Relaxed crystal structures

Nb4IrB4 (Immm), relaxed in r2SCAN:
{"group": "Immm", "cell": {"a": 3.342, "b": 3.124, "c": 20.236}, "sites": [["Ir", "2a", 0, 0, 0], ["Nb", "4i", 0, 0, 0.4196], ["Nb", "4j", 0.5, 0, 0.204], ["B", "4i", 0, 0, 0.1179], ["B", "4j", 0.5, 0, 0.3331]]}

Nb3IrB4 (Pmmm), relaxed in r2SCAN:
{"group": "Pmmm", "cell": {"a": 3.416, "b": 3.067, "c": 8.364}, "sites": [["Ir", "1a", 0, 0, 0], ["Nb", "2t", 0.5, 0.5, 0.1936], ["Nb", "1d", 0.5, 0, 0.5], ["B", "2q", 0, 0, 0.2798], ["B", "2r", 0, 0.5, 0.3912]]}

Nb2W3Ir (P4/mmm), relaxed in r2SCAN:
{"group": "P4/mmm", "cell": {"a": 3.215, "c": 9.474}, "sites": [["Ir", "1a", 0, 0, 0], ["Nb", "2h", 0.5, 0.5, 0.1684], ["W", "2g", 0, 0, 0.3347], ["W", "1d", 0.5, 0.5, 0.5]]}

Nb3IrB4 (P-6m2), relaxed in r2SCAN:
{"group": "P-6m2", "cell": {"a": 3.075, "c": 10.823}, "sites": [["Ir", "1c", "1/3", "2/3", 0], ["Nb", "1b", 0, 0, 0.5], ["Nb", "2g", 0, 0, 0.198], ["B", "2h", "1/3", "2/3", 0.3464], ["B", "2i", "2/3", "1/3", 0.3437]]}

Nb5IrB4 (Pmmn), relaxed in r2SCAN:
{"group": "Pmmn", "origin": 2, "cell": {"a": 3.341, "b": 3.141, "c": 23.575}, "sites": [["Ir", "2a", 0.25, 0.25, 0.9017], ["Nb", "2a", 0.25, 0.25, 0.0348], ["Nb", "2a", 0.25, 0.25, 0.1694], ["Nb", "2b", 0.25, 0.75, 0.2755], ["Nb", "2b", 0.25, 0.75, 0.6462], ["Nb", "2a", 0.25, 0.25, 0.539], ["B", "2a", 0.25, 0.25, 0.7987], ["B", "2b", 0.25, 0.75, 0.7564], ["B", "2b", 0.25, 0.75, 0.3859], ["B", "2a", 0.25, 0.25, 0.429]]}

Nb6Ir2B9 (Fmmm), relaxed in r2SCAN:
{"group": "Fmmm", "cell": {"a": 5.356, "b": 9.346, "c": 29.08}, "sites": [["Ir", "8i", 0, 0, 0.2602], ["Ir", "8f", 0.25, 0.25, 0.25], ["Nb", "8i", 0, 0, 0.0558], ["Nb", "16m", 0, 0.3335, 0.0573], ["Nb", "8i", 0, 0, 0.1712], ["Nb", "16m", 0, 0.3314, 0.1678], ["B", "8g", 0.3338, 0, 0], ["B", "16o", 0.1667, 0.1668, 0], ["B", "16n", 0.3323, 0, 0.1146], ["B", "32p", 0.1662, 0.1654, 0.1147]]}

Nb3IrB4 (Pmmm), relaxed in LDA:
{"group": "Pmmm", "cell": {"a": 3.369, "b": 3.037, "c": 8.29}, "sites": [["Ir", "1a", 0, 0, 0], ["Nb", "2t", 0.5, 0.5, 0.193], ["Nb", "1d", 0.5, 0, 0.5], ["B", "2q", 0, 0, 0.2803], ["B", "2r", 0, 0.5, 0.3914]]}

Nb7Ir2B10 (Cmmm), relaxed in r2SCAN:
{"group": "Cmmm", "cell": {"a": 3.069, "b": 38.992, "c": 3.392}, "sites": [["Ir", "4i", 0, 0.1073, 0], ["Nb", "2d", 0, 0, 0.5], ["Nb", "4j", 0, 0.434, 0.5], ["Nb", "4j", 0, 0.3504, 0.5], ["Nb", "4j", 0, 0.2156, 0.5], ["B", "4i", 0, 0.4766, 0], ["B", "4i", 0, 0.0472, 0], ["B", "4i", 0, 0.1682, 0], ["B", "4i", 0, 0.3078, 0], ["B", "4i", 0, 0.2614, 0]]}

Nb5Tc4Ir (P4/mmm), relaxed in r2SCAN:
{"group": "P4/mmm", "cell": {"a": 3.191, "c": 15.77}, "sites": [["Ir", "1a", 0, 0, 0], ["Nb", "2h", 0.5, 0.5, 0.1022], ["Nb", "2h", 0.5, 0.5, 0.2998], ["Nb", "1d", 0.5, 0.5, 0.5], ["Tc", "2g", 0, 0, 0.1982], ["Tc", "2g", 0, 0, 0.3997]]}

Nb8W5Ir3 (Pmmm), relaxed in r2SCAN:
{"group": "Pmmm", "cell": {"a": 5.085, "b": 5.112, "c": 10.25}, "sites": [["W", "1a", 0, 0, 0], ["W", "2o", 0.5, 0.2508, 0], ["W", "2r", 0, 0.5, 0.1226], ["Ir", "2t", 0.5, 0.5, 0.2477], ["Ir", "1c", 0, 0, 0.5], ["Nb", "4w", 0.25, 0, 0.2457], ["Nb", "2r", 0, 0.5, 0.3734], ["Nb", "2p", 0.5, 0.251, 0.5]]}
